Relaxed point defects in SCa5O4 (R-3m)

Each is one defect in a periodic cell, named by the atoms that it adds and removes. Nearby atoms may have rearranged, and its site needn't be the most stable one. Unless it was free, the lattice is the bulk crystal's, which may come from another functional.

N in place of one O atom (Ca45NO35S9, charge +1), loosely relaxed in r2SCAN:
90
Lattice="-5.2617 -9.1136 0 5.2617 -9.1136 0 1.7539 -5.0631 14.4426" pbc="T T T"
S -5.195 -9.22 0.007
S 1.759 -9.117 0.008
S -1.63 -3.042 0.004
S -3.095 -12.393 0.774
Ca -0.114 -14.114 1.685
Ca 1.825 -11.148 1.782
Ca 3.551 -8.164 1.782
Ca -3.537 -8.051 1.785
Ca 0.002 -8.102 1.783
Ca -1.812 -5.066 1.786
Ca -1.563 -10.762 1.853
Ca 1.524 -5.424 1.856
Ca 0.053 -2.061 1.877
N -2.204 -12.904 2.358
O -0.045 -16.172 3.143
O 1.703 -13.143 3.141
O -1.751 -7.092 3.133
O 0.102 -10.067 3.211
O 3.539 -10.148 3.167
O -3.508 -9.991 3.199
O 1.752 -7.211 3.215
O -0.119 -4.12 3.2
Ca -3.533 -12.137 4.398
Ca 0.015 -18.227 4.521
Ca -1.774 -15.31 4.542
Ca 1.709 -15.165 4.487
Ca 3.511 -12.167 4.522
Ca 0.092 -12.075 4.54
Ca 1.772 -9.127 4.545
Ca -1.775 -9.063 4.568
Ca -0.057 -6.085 4.568
O -0.044 -14.149 5.792
O -1.746 -11.161 5.806
O 1.778 -5.058 5.804
O 1.745 -17.192 5.888
O 3.482 -14.182 5.892
O 1.742 -11.156 5.884
O 5.263 -11.14 5.852
O -0.015 -8.095 5.91
O 3.517 -8.088 5.881
Ca 0.005 -16.204 7.237
Ca 3.487 -16.195 7.244
Ca -1.762 -13.159 7.181
Ca 1.757 -13.17 7.236
Ca -3.515 -10.14 7.209
Ca -0.01 -10.117 7.24
Ca 3.517 -10.129 7.227
Ca 1.746 -7.087 7.239
Ca 0.013 -4.035 7.208
O 0.005 -18.23 8.577
O -1.753 -15.187 8.571
O 1.738 -15.19 8.585
O -3.507 -12.146 8.574
O -0.008 -12.149 8.578
O 3.515 -12.144 8.573
O -1.763 -9.125 8.589
O 1.758 -9.112 8.575
O 0.012 -6.067 8.577
Ca -0.001 -14.173 9.91
Ca 3.518 -14.173 9.929
Ca -1.769 -11.136 9.926
Ca 1.76 -11.143 9.911
Ca 5.268 -11.136 9.945
Ca 0 -8.093 9.923
Ca 3.523 -8.107 9.932
Ca 1.757 -5.059 9.919
Ca 1.752 -17.224 9.95
O 1.75 -19.238 11.316
O -0.02 -16.224 11.334
O 3.528 -16.196 11.278
O -1.759 -13.2 11.292
O 1.746 -13.155 11.26
O 5.267 -13.178 11.282
O 0.031 -10.098 11.284
O 3.518 -10.098 11.33
O 1.797 -7.112 11.327
Ca -1.728 -15.178 12.607
Ca 1.767 -15.163 12.622
Ca 3.493 -12.171 12.627
Ca -0.037 -12.122 12.588
Ca 1.755 -9.145 12.599
Ca 1.748 -21.296 12.659
Ca 0.036 -18.25 12.71
Ca 3.533 -18.206 12.656
Ca 5.276 -15.193 12.654
S 3.466 -20.226 14.422
S 1.81 -17.137 14.409
S -0.021 -14.113 14.359
S 5.224 -11.229 14.413
S 1.689 -11.15 14.362

N in place of one O atom (Ca95NO75S19, charge -1), relaxed in r2SCAN:
190
Lattice="-14.0312 -6.0757 0 -12.2773 9.1136 0 -7.0156 2.0252 -14.4426" pbc="T T T"
S -28.062 2.027 -14.439
S -17.54 2.026 -14.44
S -14.032 2.025 -14.44
S -10.522 2.024 -14.44
S -15.785 5.064 -14.44
S -24.555 8.097 -14.44
Ca -24.555 -0.003 -12.653
Ca -21.045 0 -12.651
Ca -17.537 0.001 -12.652
Ca -14.032 0.001 -12.653
Ca -29.816 3.038 -12.65
Ca -26.307 3.037 -12.651
Ca -22.801 3.037 -12.652
Ca -19.291 3.041 -12.651
Ca -15.784 3.04 -12.652
Ca -12.277 3.039 -12.651
Ca -28.062 6.076 -12.653
Ca -24.555 6.073 -12.652
Ca -21.047 6.076 -12.651
Ca -17.54 6.076 -12.651
Ca -14.03 6.074 -12.651
Ca -19.292 -3.037 -12.648
Ca -10.525 0 -12.649
Ca -8.769 3.037 -12.647
Ca -19.293 9.113 -12.647
O -21.045 -2.023 -11.301
O -17.532 -2.022 -11.303
O -14.031 -2.027 -11.298
O -26.306 1.013 -11.296
O -22.802 1.017 -11.3
O -19.29 1.018 -11.299
O -15.785 1.015 -11.295
O -12.283 1.012 -11.299
O -8.771 1.01 -11.299
O -24.554 4.05 -11.295
O -28.057 4.05 -11.3
O -21.048 4.052 -11.297
O -17.538 4.051 -11.294
O -14.033 4.05 -11.293
O -10.528 4.053 -11.301
O -22.804 7.083 -11.3
O -19.294 7.081 -11.302
O -15.783 7.085 -11.299
O -17.537 10.126 -11.3
Ca -17.54 -4.052 -9.931
Ca -22.797 -1.014 -9.931
Ca -19.294 -1.014 -9.932
Ca -15.786 -1.013 -9.937
Ca -12.279 -1.014 -9.938
Ca -24.553 2.024 -9.936
Ca -21.047 2.027 -9.937
Ca -17.539 2.026 -9.936
Ca -14.03 2.025 -9.936
Ca -10.52 2.023 -9.931
Ca -7.015 2.025 -9.925
Ca -26.309 5.063 -9.936
Ca -22.801 5.063 -9.936
Ca -19.294 5.066 -9.935
Ca -15.785 5.065 -9.935
Ca -12.274 5.062 -9.936
Ca -21.048 8.103 -9.93
Ca -17.539 8.104 -9.931
Ca -14.029 8.1 -9.937
O -19.265 -3.022 -8.621
O -15.778 -3.036 -8.585
O -24.559 0.004 -8.585
O -21.046 0.025 -8.598
O -17.533 0.005 -8.585
O -14.035 -0.001 -8.584
O -10.545 -0.013 -8.598
O -26.303 3.037 -8.584
O -22.803 3.042 -8.584
O -19.291 3.042 -8.583
O -15.785 3.039 -8.583
O -12.283 3.04 -8.585
O -8.796 3.053 -8.622
O -24.558 6.072 -8.584
O -21.049 6.069 -8.584
O -17.538 6.07 -8.584
O -14.027 6.073 -8.583
O -19.294 9.082 -8.621
O -15.763 9.101 -8.598
Ca -21.045 -2.059 -7.207
Ca -17.546 -2.03 -7.221
Ca -14.032 -2.026 -7.224
Ca -10.521 -2.02 -7.224
Ca -22.798 1.007 -7.225
Ca -19.295 1.007 -7.224
Ca -15.786 1.012 -7.223
Ca -12.271 1.013 -7.225
Ca -8.741 1.029 -7.206
Ca -5.291 1.028 -7.206
Ca -10.514 4.046 -7.221
Ca -28.068 4.051 -7.225
Ca -24.555 4.05 -7.223
Ca -21.047 4.052 -7.223
Ca -17.539 4.052 -7.222
Ca -14.029 4.051 -7.223
Ca -19.294 7.097 -7.219
Ca -15.788 7.094 -7.223
Ca -12.275 7.088 -7.223
O -17.495 -4.05 -5.868
O -8.791 -1.05 -5.868
O -19.27 -0.976 -5.868
O -15.78 -1.01 -5.869
O -12.281 -1.016 -5.868
O -24.558 2.031 -5.868
O -21.048 2.031 -5.867
O -17.536 2.031 -5.868
O -14.037 2.025 -5.868
O -10.566 2.027 -5.868
N -7.015 2.025 -5.869
O -26.302 5.063 -5.868
O -22.804 5.057 -5.868
O -19.293 5.057 -5.868
O -15.782 5.058 -5.868
O -12.282 5.066 -5.869
O -8.792 5.1 -5.868
O -17.519 8.063 -5.868
O -14.026 8.099 -5.867
Ca -19.322 -3.055 -4.528
Ca -15.789 -3.038 -4.511
Ca -12.276 -3.037 -4.513
Ca -21.047 -0.01 -4.516
Ca -17.541 -0.005 -4.511
Ca -14.028 0.001 -4.513
Ca -10.515 0.005 -4.516
Ca -7.016 0.035 -4.528
Ca -26.31 3.04 -4.512
Ca -22.802 3.037 -4.512
Ca -19.293 3.035 -4.513
Ca -15.785 3.038 -4.512
Ca -12.271 3.039 -4.511
Ca -8.739 3.021 -4.529
Ca -21.045 6.079 -4.511
Ca -17.543 6.08 -4.509
Ca -14.033 6.077 -4.512
Ca -10.521 6.072 -4.511
Ca -15.794 9.118 -4.516
O -15.777 -5.065 -3.15
O -14.025 -2.023 -3.15
O -10.529 -2.031 -3.151
O -22.803 1.021 -3.15
O -19.292 1.019 -3.15
O -15.78 1.016 -3.15
O -12.283 1.01 -3.15
O -21.049 4.044 -3.15
O -17.515 -2.012 -3.138
O -8.798 0.997 -3.115
O -5.233 0.996 -3.115
O -17.538 4.044 -3.15
O -24.555 4.051 -3.149
O -14.037 4.052 -3.15
O -10.546 4.065 -3.138
O -7.015 4.084 -3.115
O -19.294 7.061 -3.138
O -15.78 7.083 -3.149
O -12.282 7.094 -3.149
Ca -14.031 -4.049 -1.796
Ca -19.291 -1.015 -1.801
Ca -15.782 -1.012 -1.794
Ca -12.272 -1.011 -1.796
Ca -8.766 -1.012 -1.801
Ca -5.265 -1.013 -1.8
Ca -24.556 2.025 -1.796
Ca -21.048 2.021 -1.796
Ca -17.539 2.022 -1.797
Ca -14.029 2.026 -1.797
Ca -10.521 2.029 -1.801
Ca -7.015 2.025 -1.808
Ca -3.509 2.027 -1.8
Ca -22.799 5.063 -1.797
Ca -19.293 5.06 -1.794
Ca -15.787 5.063 -1.796
Ca -12.28 5.065 -1.793
Ca -8.77 5.061 -1.8
Ca -14.034 8.104 -1.795
S -14.03 -6.075 -0.002
S -15.781 -3.037 0.001
S -12.276 -3.038 -0.003
S -8.77 -3.04 -0.001
S -17.536 0.001 0.001
S -14.028 0.002 0
S -22.801 3.038 -0.003
S -19.293 3.034 -0.002
S -15.785 3.037 -0.003
S -12.28 3.039 0
S -5.262 3.038 0
S -14.034 6.077 -0.001
S -10.525 6.078 0.001
